Relaxed structures: P-3m1 MgI2(0001) on P42/mnm SnO2(101)

7 cells of MgI2(0001) on 4 of SnO2(101), with [1-540] along [1-2-1]; the film is strained by +4.3% and −0.2% in the plane and −1.0% along its normal. The learned potential PET-MAD placed the film on the substrate, for up to three pairs of terminations. DFT then relaxed up to 6 Å on each side of the interface, with the rest of the substrate held and the rest of the film rigid, and the same atoms of each slab alone.

The interface (42 I, 21 Mg, 112 O and 56 Sn atoms), relaxed in r2SCAN+rVV10:
231
Lattice="9.5039 5.7317 0 -9.5039 5.7317 0 0 0 50.4" pbc="T T F"
O 0.876 0.989 6.553
O -3.257 3.851 6.552
O 1.494 3.852 6.552
O 6.246 3.852 6.552
O -3.876 6.72 6.553
O 0.876 6.72 6.553
O 5.628 6.72 6.553
O 1.494 9.583 6.552
Sn -2.557 2.227 7.425
Sn 2.195 2.227 7.425
Sn -4.57 5.092 7.426
Sn 0.182 5.092 7.426
Sn 4.934 5.092 7.426
Sn -2.557 7.959 7.425
Sn 2.195 7.959 7.425
Sn 0.182 10.824 7.426
O -0.911 3.379 8.126
O 3.84 3.379 8.126
O -6.218 6.245 8.124
O -1.466 6.245 8.124
O 3.286 6.245 8.124
O 8.038 6.245 8.124
O -0.912 9.11 8.126
O 3.84 9.11 8.126
O -3.297 2.027 9.307
O 1.455 2.027 9.307
O -3.832 4.892 9.308
O 0.92 4.892 9.308
O 5.672 4.892 9.308
O -3.297 7.759 9.307
O 1.455 7.759 9.307
O 0.92 10.623 9.308
Sn -4.784 3.222 10.033
Sn -0.032 3.222 10.033
Sn 4.72 3.222 10.033
Sn -7.097 6.088 10.033
Sn -2.345 6.088 10.033
Sn 2.407 6.088 10.033
Sn 7.159 6.088 10.033
Sn -0.032 8.953 10.033
O -0.927 1.568 10.854
O -6.204 4.433 10.852
O -1.452 4.433 10.852
O 3.3 4.433 10.852
O -5.679 7.3 10.854
O -0.927 7.3 10.854
O 3.825 7.299 10.854
O -1.452 10.165 10.852
O -3.828 3.098 11.881
O 0.924 3.098 11.881
O -8.052 5.964 11.881
O -3.299 5.964 11.881
O 1.452 5.964 11.881
O 6.204 5.964 11.881
O -3.828 8.829 11.881
O 0.924 8.829 11.881
Sn 0 1.436 12.693
Sn -7.128 4.302 12.693
Sn -2.376 4.302 12.693
Sn 2.376 4.302 12.693
Sn 7.128 4.302 12.693
Sn -4.752 7.168 12.693
Sn 0 7.168 12.693
Sn 4.752 7.168 12.693
O -1.452 2.64 13.505
O 3.3 2.64 13.505
O -5.675 5.506 13.505
O -0.924 5.506 13.505
O 3.828 5.506 13.505
O 8.58 5.506 13.505
O -1.452 8.372 13.505
O 3.299 8.372 13.505
O 0.924 1.306 14.538
O -3.3 4.172 14.538
O 1.452 4.172 14.538
O 6.204 4.172 14.538
O -3.828 7.037 14.538
O 0.924 7.037 14.538
O 5.675 7.037 14.538
O 1.452 9.903 14.538
Sn -2.376 2.51 15.35
Sn 2.376 2.51 15.35
Sn -4.752 5.376 15.35
Sn 0 5.376 15.35
Sn 4.752 5.376 15.35
Sn -2.376 8.242 15.35
Sn 2.376 8.242 15.35
Sn 0 11.107 15.35
O -5.676 3.714 16.162
O -0.924 3.714 16.162
O 3.828 3.714 16.162
O -6.204 6.58 16.162
O -1.452 6.58 16.162
O 3.3 6.58 16.162
O 8.052 6.58 16.162
O -0.923 9.446 16.162
O -3.299 2.38 17.195
O 1.452 2.38 17.195
O -8.58 5.246 17.195
O -3.828 5.246 17.195
O 0.923 5.246 17.195
O 5.676 5.246 17.195
O -3.3 8.111 17.195
O 1.452 8.111 17.195
Sn -4.752 3.584 18.007
Sn 0 3.584 18.007
Sn 4.752 3.584 18.007
Sn -7.128 6.45 18.007
Sn -2.376 6.45 18.007
Sn 2.376 6.45 18.007
Sn 7.128 6.45 18.007
Sn 0 9.316 18.007
O -0.924 1.922 18.819
O -6.204 4.788 18.819
O -1.452 4.788 18.819
O 3.3 4.788 18.819
O -5.676 7.654 18.819
O -0.923 7.654 18.819
O 3.828 7.654 18.819
O -1.452 10.52 18.819
O -3.833 3.461 19.853
O 0.915 3.463 19.853
O 5.673 3.46 19.854
O -8.046 6.324 19.854
O -3.294 6.324 19.854
O 1.454 6.325 19.853
O 6.206 6.325 19.852
O 0.925 9.19 19.854
Sn 0.025 1.797 20.659
Sn -7.15 4.661 20.67
Sn -2.406 4.661 20.669
Sn 2.344 4.664 20.661
Sn 7.102 4.663 20.661
Sn -4.72 7.527 20.665
Sn 0.034 7.53 20.669
Sn 4.779 7.532 20.664
O -1.461 2.987 21.404
O 3.286 2.985 21.381
O -5.663 5.854 21.403
O -0.919 5.858 21.403
O 3.832 5.854 21.392
O 8.591 5.852 21.392
O -1.459 8.716 21.394
O 3.296 8.718 21.417
O 0.897 1.656 22.562
O -3.281 4.516 22.582
O 1.47 4.516 22.579
O 6.239 4.521 22.576
O -3.848 7.386 22.582
O 0.913 7.375 22.587
O 5.66 7.375 22.567
O 1.488 10.253 22.579
Sn -2.213 2.791 23.282
Sn 2.538 2.797 23.251
Sn -4.922 5.673 23.284
Sn -0.181 5.665 23.276
Sn 4.588 5.663 23.257
Sn 9.349 5.673 23.263
Sn -2.198 8.54 23.271
Sn 2.553 8.535 23.303
O -1.498 1.156 24.132
O -0.886 4.032 24.139
O 3.904 4.008 24.084
O -6.284 6.901 24.12
O -1.497 6.916 24.145
O -0.834 9.76 24.104
O -5.623 4.049 24.159
O 3.288 6.9 24.156
I 0.661 1.517 26.849
I -3.457 2.351 26.83
I 1.911 8.861 26.848
I -4.719 6.408 26.929
I -0.671 5.612 27.037
I -2.197 9.665 26.959
I 3.308 4.805 27.064
Mg -7.074 5.613 28.456
Mg 7.854 6.435 28.46
Mg 3.766 7.25 28.546
Mg -2.986 4.797 28.576
Mg -0.31 8.057 28.59
Mg 5.142 3.18 28.663
Mg 1.09 4.022 28.689
I -5.29 3.967 30.143
I 0.167 10.544 30.131
I 2.876 2.286 30.226
I -1.205 3.117 30.193
I 5.625 5.684 30.217
I 1.534 6.503 30.288
I -2.554 7.243 30.268
I 0.59 1.492 33.73
I -3.483 2.311 33.73
I 3.306 4.767 33.73
I -0.767 5.586 33.73
I -4.841 6.405 33.73
I 1.948 8.861 33.73
I -2.125 9.68 33.73
Mg 5.12 3.139 35.369
Mg 1.046 3.958 35.369
Mg -3.027 4.777 35.369
Mg -7.1 5.596 35.369
Mg 7.835 6.415 35.369
Mg 3.762 7.234 35.369
Mg -0.311 8.052 35.369
I 2.86 2.327 37.008
I -1.213 3.146 37.008
I -5.286 3.965 37.008
I 5.575 5.602 37.008
I 1.502 6.421 37.008
I -2.571 7.24 37.008
I 0.145 10.515 37.008
I 0.568 1.471 40.524
I -3.505 2.29 40.524
I 3.284 4.746 40.524
I -0.789 5.565 40.524
I -4.862 6.384 40.524
I 1.926 8.84 40.524
I -2.147 9.659 40.524
Mg 5.098 3.118 42.157
Mg 1.025 3.937 42.157
Mg -3.048 4.756 42.157
Mg -7.122 5.575 42.157
Mg 7.813 6.394 42.157
Mg 3.74 7.212 42.157
Mg -0.333 8.031 42.157
I 2.838 2.306 43.783
I -1.235 3.125 43.783
I -5.308 3.944 43.783
I 5.554 5.582 43.783
I 1.481 6.401 43.783
I -2.592 7.219 43.783
I 0.123 10.495 43.783

The strained slab of P-3m1 MgI2(0001) alone (42 I and 21 Mg atoms), relaxed in r2SCAN+rVV10:
63
Lattice="9.5039 5.7317 0 -9.5039 5.7317 0 0 0 30.24" pbc="T T F"
I 0.627 1.509 6.707
I -3.445 2.33 6.706
I 3.342 4.787 6.705
I -0.731 5.607 6.705
I -4.805 6.423 6.707
I 1.983 8.88 6.707
I -2.088 9.698 6.707
Mg 5.153 3.159 8.338
Mg 1.08 3.977 8.336
Mg -2.992 4.796 8.336
Mg -7.065 5.614 8.338
Mg 7.87 6.431 8.338
Mg 3.798 7.251 8.336
Mg -0.278 8.07 8.337
I 2.891 2.345 9.972
I -1.181 3.163 9.972
I -5.25 3.98 9.972
I 5.609 5.617 9.973
I 1.537 6.439 9.971
I -2.539 7.258 9.971
I 0.178 10.532 9.972
I 0.607 1.496 13.482
I -3.466 2.314 13.482
I 3.323 4.771 13.482
I -0.75 5.59 13.482
I -4.824 6.409 13.482
I 1.965 8.865 13.482
I -2.108 9.684 13.482
Mg 5.137 3.143 15.121
Mg 1.064 3.962 15.121
Mg -3.01 4.781 15.121
Mg -7.083 5.6 15.121
Mg 7.852 6.418 15.121
Mg 3.779 7.237 15.121
Mg -0.294 8.056 15.121
I 2.877 2.331 16.76
I -1.196 3.15 16.76
I -5.269 3.968 16.76
I 5.593 5.606 16.76
I 1.52 6.425 16.76
I -2.554 7.244 16.76
I 0.162 10.519 16.76
I 0.585 1.475 20.276
I -3.488 2.294 20.276
I 3.301 4.75 20.276
I -0.772 5.569 20.276
I -4.845 6.388 20.276
I 1.943 8.844 20.276
I -2.13 9.663 20.276
Mg 5.115 3.122 21.909
Mg 1.042 3.941 21.909
Mg -3.031 4.76 21.909
Mg -7.104 5.578 21.909
Mg 7.83 6.397 21.909
Mg 3.757 7.216 21.909
Mg -0.316 8.035 21.909
I 2.856 2.31 23.536
I -1.217 3.129 23.536
I -5.291 3.948 23.536
I 5.571 5.585 23.536
I 1.498 6.404 23.536
I -2.575 7.223 23.536
I 0.14 10.498 23.536
